Relaxed structures from a DFT study of these cases:
- MoO2Cl2 adsorbed on a full inhibitor layer of butylphosphonic acid (bound by BuPO3H2 → PC4H10O3* + ½ H2; 5.6 per nm²) on bare TiN(100)
- the reaction [C4H9O3P]H* + MoO2Cl2 → [C4H9O3P]MoOCl2(OH)* at a full inhibitor layer of butylphosphonic acid (bound by BuPO3H2 → PC4H10O3* + ½ H2; 5.6 per nm²) on bare TiN(100)
- the reaction MoO2Cl2 → MoO2Cl* + Cl* at a full inhibitor layer of butylphosphonic acid (bound by BuPO3H2 → PC4H10O3* + ½ H2; 5.6 per nm²) on bare TiN(100)
- MoO2Cl2 adsorbed on a full inhibitor layer of butylphosphonic acid (bound by BuPO3H2 → PC4H10O3* + ½ H2; 5.6 per nm²), less one molecule per cell, on bare TiN(100)
- the reaction [C4H9O3P]H* + MoO2Cl2 → [C4H9O3P]MoO2Cl* + HCl at a full inhibitor layer of butylphosphonic acid (bound by BuPO3H2 → PC4H10O3* + ½ H2; 5.6 per nm²), less one molecule per cell, on bare TiN(100)
- the reaction MoO2Cl2 → MoO2Cl* + Cl* at a full inhibitor layer of butylphosphonic acid (bound by BuPO3H2 → PC4H10O3* + ½ H2; 5.6 per nm²), less one molecule per cell, on bare TiN(100)

They can include metastable forms and reference structures, such as a clean host or a free molecule. Learned potentials proposed many of the starting structures, and made any amorphous part.

A slab (C40Cl2H100MoN80O32P10Ti80), relaxed in r2SCAN+rVV10 with the first 80 atoms held:
345
Lattice="13.3585 0 0 0 13.3585 0 0 0 32.5" pbc="T T F"
N 0 0 6
N 6.679 0 6
Ti 4.676 0.668 6
Ti 11.355 0.668 6
N 2.672 1.336 6
N 9.351 1.336 6
Ti 0.668 2.004 6
Ti 7.347 2.004 6
N 5.343 2.672 6
N 12.023 2.672 6
Ti 3.34 3.34 6
Ti 10.019 3.34 6
N 1.336 4.008 6
N 8.015 4.008 6
Ti 6.011 4.676 6
Ti 12.691 4.676 6
N 4.008 5.343 6
N 10.687 5.343 6
Ti 2.004 6.011 6
Ti 8.683 6.011 6
N 0 6.679 6
N 6.679 6.679 6
Ti 4.676 7.347 6
Ti 11.355 7.347 6
N 2.672 8.015 6
N 9.351 8.015 6
Ti 0.668 8.683 6
Ti 7.347 8.683 6
N 5.343 9.351 6
N 12.023 9.351 6
Ti 3.34 10.019 6
Ti 10.019 10.019 6
N 1.336 10.687 6
N 8.015 10.687 6
Ti 6.011 11.355 6
Ti 12.691 11.355 6
N 4.008 12.023 6
N 10.687 12.023 6
Ti 2.004 12.691 6
Ti 8.683 12.691 6
Ti 0 0 8.112
Ti 6.679 0 8.112
N 4.676 0.668 8.112
N 11.355 0.668 8.112
Ti 2.672 1.336 8.112
Ti 9.351 1.336 8.112
N 0.668 2.004 8.112
N 7.347 2.004 8.112
Ti 5.343 2.672 8.112
Ti 12.023 2.672 8.112
N 3.34 3.34 8.112
N 10.019 3.34 8.112
Ti 1.336 4.008 8.112
Ti 8.015 4.008 8.112
N 6.011 4.676 8.112
N 12.691 4.676 8.112
Ti 4.008 5.343 8.112
Ti 10.687 5.343 8.112
N 2.004 6.011 8.112
N 8.683 6.011 8.112
Ti 0 6.679 8.112
Ti 6.679 6.679 8.112
N 4.676 7.347 8.112
N 11.355 7.347 8.112
Ti 2.672 8.015 8.112
Ti 9.351 8.015 8.112
N 0.668 8.683 8.112
N 7.347 8.683 8.112
Ti 5.343 9.351 8.112
Ti 12.023 9.351 8.112
N 3.34 10.019 8.112
N 10.019 10.019 8.112
Ti 1.336 10.687 8.112
Ti 8.015 10.687 8.112
N 6.011 11.355 8.112
N 12.691 11.355 8.112
Ti 4.008 12.023 8.112
Ti 10.687 12.023 8.112
N 2.004 12.691 8.112
N 8.683 12.691 8.112
Ti 4.676 0.671 10.228
Ti 11.356 0.666 10.222
Ti 0.667 2.008 10.228
Ti 7.349 2.002 10.223
Ti 3.341 3.338 10.222
Ti 10.019 3.343 10.229
Ti 6.011 4.679 10.229
Ti 12.692 4.673 10.223
Ti 2.003 6.014 10.229
Ti 8.684 6.009 10.223
Ti 4.677 7.345 10.223
Ti 11.354 7.35 10.228
Ti 0.669 8.68 10.222
Ti 7.347 8.686 10.229
Ti 3.339 10.022 10.228
Ti 10.02 10.017 10.222
Ti 6.013 11.352 10.222
Ti 12.69 11.358 10.228
Ti 2.005 12.688 10.222
Ti 8.683 12.694 10.228
N 0.002 0.002 10.256
N 6.678 -0.001 10.256
N 2.671 1.335 10.255
N 9.353 1.338 10.257
N 5.346 2.674 10.257
N 12.021 2.671 10.257
N 1.338 4.009 10.257
N 8.014 4.007 10.257
N 4.006 5.343 10.257
N 10.689 5.345 10.257
N -0.001 6.678 10.257
N 6.682 6.681 10.257
N 2.674 8.017 10.257
N 9.35 8.014 10.256
N 5.342 9.35 10.256
N 12.025 9.353 10.256
N 1.335 10.686 10.256
N 8.017 10.689 10.257
N 4.01 12.024 10.257
N 10.686 12.022 10.256
N 4.669 0.685 12.303
N 11.361 0.652 12.284
N 0.661 2.021 12.302
N 7.354 1.987 12.284
N 3.346 3.323 12.283
N 10.012 3.356 12.304
N 6.004 4.692 12.304
N 12.697 4.659 12.284
N 1.996 6.028 12.304
N 8.689 5.995 12.284
N 4.682 7.33 12.284
N 11.347 7.364 12.304
N 0.674 8.666 12.283
N 7.34 8.7 12.304
N 3.332 10.036 12.303
N 10.025 10.002 12.283
N 6.018 11.338 12.284
N 12.683 11.372 12.303
N 2.01 12.674 12.283
N 8.676 12.708 12.303
Ti -0.001 0.003 12.361
Ti 6.685 0 12.38
Ti 2.678 1.337 12.378
Ti 9.351 1.339 12.365
Ti 5.343 2.675 12.363
Ti 12.028 2.672 12.382
Ti 1.335 4.01 12.364
Ti 8.02 4.008 12.381
Ti 4.012 5.343 12.382
Ti 10.686 5.346 12.364
Ti 0.005 6.679 12.381
Ti 6.678 6.682 12.363
Ti 2.671 8.017 12.363
Ti 9.356 8.015 12.381
Ti 5.348 9.351 12.38
Ti 12.022 9.353 12.362
Ti 1.341 10.687 12.38
Ti 8.015 10.69 12.363
Ti 4.007 12.025 12.362
Ti 10.692 12.023 12.381
O 2.493 1.21 14.343
O 13.179 6.55 14.349
O 9.17 7.887 14.349
O 5.163 9.221 14.349
O 1.155 10.555 14.347
O 10.506 11.893 14.348
O 6.501 13.23 14.348
O 0.201 0.1 14.432
O 9.556 1.435 14.44
O 11.844 2.544 14.35
O 5.545 2.77 14.439
O 7.835 3.879 14.35
O 1.535 4.105 14.44
O 3.826 5.212 14.351
O 10.889 5.441 14.438
O 6.879 6.779 14.438
O 2.872 8.113 14.438
O 12.223 9.448 14.435
O 8.216 10.786 14.438
O 4.21 12.121 14.438
P 1.31 0.823 15.22
P 10.662 2.161 15.231
P 6.651 3.498 15.227
P 2.642 4.831 15.229
P 11.995 6.169 15.227
P 7.986 7.507 15.226
P 3.979 8.841 15.226
P 13.329 10.176 15.223
P 9.323 11.514 15.227
P 5.317 12.848 15.226
H 8.922 0.256 15.285
H 4.913 1.589 15.284
H 0.901 2.92 15.289
H 10.253 4.259 15.287
H 6.244 5.596 15.286
H 2.236 6.93 15.287
H 11.587 8.268 15.281
H 7.583 9.607 15.284
H 3.578 10.94 15.284
H 12.923 12.275 15.278
O 4.762 0.798 15.884
O 0.756 2.127 15.887
O 10.105 3.469 15.888
O 6.095 4.806 15.886
O 2.088 6.14 15.888
O 11.438 7.478 15.882
O 7.431 8.816 15.884
O 3.424 10.149 15.884
O 12.772 11.485 15.878
O 8.769 12.823 15.884
H 11.323 0.167 16.306
H 7.311 1.503 16.303
H 3.301 2.836 16.303
H 12.65 4.177 16.313
H 8.645 5.513 16.304
H 4.637 6.846 16.304
H 0.626 8.182 16.305
H 9.983 9.52 16.305
H 5.979 10.853 16.301
H 1.974 12.179 16.268
C 11.193 1.199 16.642
C 7.181 2.535 16.638
C 3.168 3.867 16.641
C 12.522 5.211 16.642
C 8.514 6.546 16.638
C 4.507 7.878 16.638
C 0.498 9.215 16.637
C 9.853 10.552 16.638
C 5.849 11.885 16.636
C 1.845 13.207 16.617
H 2.84 0.236 16.845
H 12.189 1.588 16.868
H 8.176 2.924 16.866
H 4.162 4.257 16.871
H 0.159 5.6 16.867
H 9.509 6.935 16.865
H 5.503 8.268 16.864
H 1.493 9.605 16.862
H 10.848 10.943 16.863
H 6.844 12.276 16.861
H 9.313 0.901 17.676
H 5.299 2.234 17.672
H 1.282 3.568 17.669
H 10.641 4.916 17.676
H 6.633 6.245 17.671
H 2.626 7.58 17.672
H 11.979 8.909 17.676
H 7.977 10.244 17.678
H 3.972 11.575 17.672
H 13.323 12.901 17.653
C 10.318 1.262 17.896
C 6.303 2.598 17.89
C 2.287 3.926 17.891
C 11.643 5.287 17.892
C 7.636 6.611 17.889
C 3.63 7.945 17.889
C 12.98 9.286 17.889
C 8.978 10.62 17.892
C 4.972 11.949 17.889
C 0.973 13.255 17.87
H 0.881 0.932 18.215
H 10.222 2.303 18.223
H 6.204 3.64 18.215
H 2.192 4.966 18.223
H 11.539 6.333 18.201
H 7.536 7.654 18.211
H 3.531 8.987 18.211
H 12.871 10.33 18.201
H 8.871 11.663 18.206
H 4.864 12.992 18.207
H 3.046 2.064 18.645
H 1.739 11.384 18.602
H 7.069 0.744 18.655
H 12.401 3.444 18.699
H 8.405 4.76 18.66
H 4.395 6.092 18.661
H 0.402 7.449 18.68
H 9.765 8.781 18.675
H 5.753 10.107 18.668
H 11.091 12.765 18.653
C 10.914 0.426 19.023
C 6.904 1.767 19.018
C 2.88 3.084 19.017
C 12.24 4.477 19.037
C 8.238 5.784 19.019
C 4.229 7.117 19.02
C 0.229 8.475 19.028
C 9.588 9.806 19.027
C 5.579 11.131 19.023
C 1.574 12.402 18.981
H 2.565 12.792 19.235
H 11.898 0.826 19.292
H 7.896 2.159 19.266
H 3.871 3.474 19.272
H 13.233 4.871 19.278
H 9.229 6.179 19.265
H 5.221 7.511 19.267
H 1.218 8.881 19.269
H 10.574 10.214 19.272
H 6.567 11.534 19.268
H 13.086 11.921 20.025
H 9.054 13.309 20.037
H 5.059 1.298 20.065
H 1.026 2.609 20.053
H 10.393 4.033 20.086
H 6.396 5.316 20.068
H 2.384 6.649 20.064
H 11.746 8.01 20.079
H 7.748 9.329 20.077
H 3.738 10.652 20.071
C 0.708 12.36 20.227
C 10.037 0.373 20.265
C 6.041 1.731 20.271
C 2.009 3.036 20.264
C 11.374 4.473 20.288
C 7.378 5.751 20.273
C 3.365 7.084 20.272
C 12.726 8.45 20.283
C 8.726 9.773 20.281
C 4.715 11.097 20.276
H 0.537 0.015 20.598
H 9.884 1.373 20.678
H 5.88 2.736 20.669
H 1.848 4.038 20.673
H 11.209 5.49 20.656
H 7.215 6.758 20.667
H 3.201 8.091 20.665
H 12.561 9.458 20.672
H 8.557 10.781 20.669
H 4.542 12.103 20.665
H 2.471 2.431 21.047
H 1.176 11.783 21.027
H 10.497 13.12 21.044
H 6.511 1.135 21.057
H 11.838 3.893 21.085
H 7.849 5.159 21.06
H 3.833 6.492 21.061
H 13.197 7.863 21.073
H 9.202 9.191 21.072
H 5.19 10.512 21.067
O 12.559 1.733 22.056
O 12.228 12.489 22.936
Mo 12.9 0.636 23.299
Cl 1.791 0.455 23.571
Cl 12.045 1.403 25.25

A slab (C40H100N80O30P10Ti80), relaxed in r2SCAN+rVV10 with the first 80 atoms held:
340
Lattice="13.3585 0 0 0 13.3585 0 0 0 30" pbc="T T F"
N 0 0 6
N 6.679 0 6
Ti 4.676 0.668 6
Ti 11.355 0.668 6
N 2.672 1.336 6
N 9.351 1.336 6
Ti 0.668 2.004 6
Ti 7.347 2.004 6
N 5.343 2.672 6
N 12.023 2.672 6
Ti 3.34 3.34 6
Ti 10.019 3.34 6
N 1.336 4.008 6
N 8.015 4.008 6
Ti 6.011 4.676 6
Ti 12.691 4.676 6
N 4.008 5.343 6
N 10.687 5.343 6
Ti 2.004 6.011 6
Ti 8.683 6.011 6
N 0 6.679 6
N 6.679 6.679 6
Ti 4.676 7.347 6
Ti 11.355 7.347 6
N 2.672 8.015 6
N 9.351 8.015 6
Ti 0.668 8.683 6
Ti 7.347 8.683 6
N 5.343 9.351 6
N 12.023 9.351 6
Ti 3.34 10.019 6
Ti 10.019 10.019 6
N 1.336 10.687 6
N 8.015 10.687 6
Ti 6.011 11.355 6
Ti 12.691 11.355 6
N 4.008 12.023 6
N 10.687 12.023 6
Ti 2.004 12.691 6
Ti 8.683 12.691 6
Ti 0 0 8.112
Ti 6.679 0 8.112
N 4.676 0.668 8.112
N 11.355 0.668 8.112
Ti 2.672 1.336 8.112
Ti 9.351 1.336 8.112
N 0.668 2.004 8.112
N 7.347 2.004 8.112
Ti 5.343 2.672 8.112
Ti 12.023 2.672 8.112
N 3.34 3.34 8.112
N 10.019 3.34 8.112
Ti 1.336 4.008 8.112
Ti 8.015 4.008 8.112
N 6.011 4.676 8.112
N 12.691 4.676 8.112
Ti 4.008 5.343 8.112
Ti 10.687 5.343 8.112
N 2.004 6.011 8.112
N 8.683 6.011 8.112
Ti 0 6.679 8.112
Ti 6.679 6.679 8.112
N 4.676 7.347 8.112
N 11.355 7.347 8.112
Ti 2.672 8.015 8.112
Ti 9.351 8.015 8.112
N 0.668 8.683 8.112
N 7.347 8.683 8.112
Ti 5.343 9.351 8.112
Ti 12.023 9.351 8.112
N 3.34 10.019 8.112
N 10.019 10.019 8.112
Ti 1.336 10.687 8.112
Ti 8.015 10.687 8.112
N 6.011 11.355 8.112
N 12.691 11.355 8.112
Ti 4.008 12.023 8.112
Ti 10.687 12.023 8.112
N 2.004 12.691 8.112
N 8.683 12.691 8.112
Ti 4.677 0.671 10.225
Ti 11.355 0.666 10.22
Ti 0.665 2.008 10.227
Ti 7.349 2.001 10.221
N 5.344 2.674 10.25
Ti 3.339 3.336 10.221
Ti 10.014 3.342 10.232
N 1.335 4.011 10.248
Ti 6.009 4.68 10.228
Ti 12.688 4.672 10.227
Ti 2.001 6.02 10.235
Ti 8.683 6.01 10.224
Ti 4.676 7.35 10.221
Ti 11.354 7.353 10.232
Ti 0.67 8.682 10.225
Ti 7.349 8.685 10.227
Ti 3.342 10.021 10.223
Ti 10.024 10.01 10.223
Ti 6.014 11.351 10.221
Ti 12.69 11.354 10.223
Ti 2.009 12.69 10.218
Ti 8.682 12.692 10.226
N 0.002 0 10.253
N 2.671 1.336 10.252
N 9.351 1.336 10.254
N 12.019 2.671 10.254
N 8.012 4.007 10.258
N 4.005 5.344 10.253
N 10.686 5.345 10.256
N 6.679 6.681 10.257
N 13.356 6.679 10.256
N 2.673 8.017 10.262
N 9.35 8.013 10.261
N 5.345 9.352 10.258
N 12.027 9.351 10.264
N 1.338 10.688 10.251
N 8.019 10.686 10.258
N 4.012 12.024 10.256
N 10.686 12.02 10.253
N 6.68 13.357 10.255
N 11.359 0.647 12.283
N 4.67 0.683 12.303
N 0.657 2.018 12.304
N 7.352 1.988 12.285
Ti 5.339 2.669 12.344
N 3.345 3.328 12.286
N 10.003 3.354 12.312
Ti 1.333 4.008 12.334
N 5.995 4.691 12.302
N 12.692 4.663 12.303
Ti 4 5.346 12.345
Ti 10.687 5.34 12.347
N 1.996 6.03 12.323
N 8.684 5.992 12.283
Ti 13.353 6.68 12.344
N 4.682 7.335 12.281
N 11.349 7.363 12.316
N 0.682 8.669 12.284
N 7.341 8.701 12.293
N 3.341 10.043 12.289
N 10.03 9.994 12.283
N 6.022 11.339 12.286
N 12.689 11.374 12.287
N 2.015 12.679 12.279
N 8.677 12.701 12.301
Ti 0.001 0.003 12.352
Ti 2.675 1.337 12.368
Ti 9.342 1.336 12.356
Ti 12.02 2.668 12.369
Ti 8.009 4.011 12.381
Ti 6.667 6.677 12.382
Ti 2.675 8.018 12.401
Ti 9.36 8.008 12.398
Ti 5.353 9.357 12.389
Ti 12.026 9.351 12.413
Ti 1.353 10.696 12.369
Ti 8.015 10.686 12.364
Ti 4.015 12.033 12.363
Ti 10.696 12.025 12.367
Ti 6.687 13.355 12.378
O 1.21 10.614 14.34
O 10.52 11.873 14.337
O 0.211 0.062 14.435
O 2.489 1.214 14.352
O 9.514 1.394 14.448
O 11.805 2.523 14.351
O 5.53 2.731 14.413
O 7.782 3.917 14.378
O 1.543 4.082 14.403
O 3.826 5.233 14.438
O 6.827 6.792 14.371
O 9.142 7.849 14.37
O 2.911 8.161 14.378
O 5.19 9.262 14.379
O 12.29 9.483 14.387
O 8.224 10.743 14.436
O 4.226 12.121 14.448
O 6.524 13.216 14.363
O 10.867 5.441 14.468
O 13.144 6.579 14.455
P 1.299 0.823 15.209
H 4.894 1.575 15.25
P 10.629 2.113 15.219
H 0.839 2.903 15.2
P 6.596 3.491 15.224
P 2.587 4.834 15.236
H 1.182 6.456 15.236
P 7.926 7.444 15.197
P 3.979 8.861 15.216
P 0.023 10.181 15.192
P 9.356 11.434 15.21
P 5.333 12.844 15.234
H 8.897 0.151 15.337
H 10.18 4.201 15.301
H 5.183 5.09 15.294
P 11.977 6.072 15.293
H 7.494 9.521 15.349
H 3.535 10.947 15.304
H 12.951 12.26 15.317
O 0.677 2.132 15.818
O 1.895 6.103 15.844
O 4.773 0.802 15.88
O 10.075 3.418 15.908
O 5.88 4.713 15.901
O 7.393 8.727 15.94
O 3.409 10.156 15.902
O 12.834 11.465 15.918
O 8.812 12.718 15.94
O 11.384 7.316 16.102
H 10.061 9.397 16.129
H 12.591 3.975 16.198
H 8.507 5.379 16.164
H 1.289 8.472 16.182
H 11.297 0.111 16.273
H 7.333 1.535 16.317
H 5.087 7.093 16.333
H 3.779 3.166 16.439
H 5.937 10.867 16.418
H 1.99 12.257 16.426
C 9.952 10.404 16.543
C 11.172 1.139 16.621
C 7.184 2.568 16.644
C 12.559 4.983 16.611
C 8.436 6.394 16.558
C 4.341 7.828 16.644
C 0.491 9.117 16.554
C 2.977 3.86 16.694
H 12.979 8.484 16.701
H 10.963 10.777 16.725
C 5.873 11.925 16.681
C 1.856 13.312 16.675
H 2.853 0.373 16.832
H 12.17 1.522 16.841
H 8.177 2.974 16.841
H 2.086 3.249 16.846
H 0.23 5.281 16.813
H 9.451 6.724 16.762
H 3.411 7.281 16.804
H 6.896 12.279 16.83
H 11.378 7.144 17.051
H 9.3 0.821 17.661
H 5.353 2.188 17.727
H 6.637 6.025 17.678
H 8.143 10.082 17.706
H 10.738 4.725 17.765
H 1.833 10.27 17.79
C 1.021 0.133 17.944
C 10.302 1.19 17.877
C 6.333 2.635 17.909
C 11.782 4.993 17.927
C 7.633 6.433 17.853
C 4.746 8.53 17.942
H 5.772 8.896 17.854
C 0.87 9.759 17.881
C 9.175 10.408 17.855
H 4.102 11.635 17.89
H 0.101 12.906 17.873
H 0.724 1.182 18.042
C 3.259 4.609 17.993
H 4.262 5.038 17.977
C 5.07 12.138 17.966
H 2.56 5.446 18.094
H 4.111 9.406 18.101
H 4.857 13.204 18.093
H 10.194 2.228 18.207
H 6.16 3.681 18.182
H 7.508 7.468 18.186
H 0.132 10.519 18.16
H 9.132 11.426 18.257
H 11.795 5.997 18.383
H 12.454 3.038 18.498
H 9.871 8.471 18.46
H 8.509 4.609 18.581
H 11.111 12.705 18.627
H 1.666 7.932 18.68
H 7.201 0.873 18.765
C 12.405 4.038 18.941
C 8.331 5.629 18.946
C 9.846 9.49 18.872
C 10.911 0.359 19.002
H 5.221 6.707 18.984
C 0.947 8.703 18.978
H 10.893 9.797 19.001
C 7.009 1.91 19.065
H 3.803 2.858 19.119
H 0.084 4.341 19.125
H 9.322 6.059 19.131
C 4.621 7.603 19.149
H 13.333 8.196 19.051
H 6.094 10.592 19.063
H 2.128 12.056 19.106
H 7.993 2.356 19.243
H 2.098 3.236 19.168
C 3.097 3.689 19.199
H 3.586 7.255 19.225
C 5.816 11.639 19.2
C 1.797 13.095 19.194
H 2.71 0.341 19.251
H 11.886 0.777 19.27
H 6.761 12.187 19.294
H 9.065 13.18 20.013
H 10.597 3.684 20.083
H 6.566 5.141 20.105
H 8.098 9.157 20.099
C 10.03 0.282 20.241
H 5.21 1.495 20.198
C 9.136 9.476 20.217
C 11.633 3.991 20.251
C 7.556 5.578 20.254
C 1.323 9.281 20.333
H 2.281 9.803 20.278
C 6.198 1.933 20.351
H 6.061 8.597 20.436
H 4.059 11.248 20.406
C 3.293 4.411 20.524
C 5.029 8.238 20.468
C 5.005 11.79 20.479
H 0.089 12.646 20.455
C 0.99 13.265 20.473
H 0.673 0.945 20.602
H 9.829 1.277 20.646
H 4.282 4.871 20.581
H 2.556 5.21 20.646
H 6.05 2.955 20.707
H 11.61 4.974 20.73
H 7.413 6.58 20.666
H 4.396 9.091 20.714
H 0.575 10.005 20.669
H 9.122 10.475 20.661
H 4.762 12.835 20.676
H 9.615 8.798 20.925
H 12.081 3.287 20.955
H 8.075 4.977 21.003
H 10.505 13.05 21.029
H 6.692 1.368 21.145
H 1.411 8.506 21.097
H 4.954 7.521 21.289
H 5.546 11.402 21.344
H 3.193 3.729 21.371
H 1.573 12.982 21.352
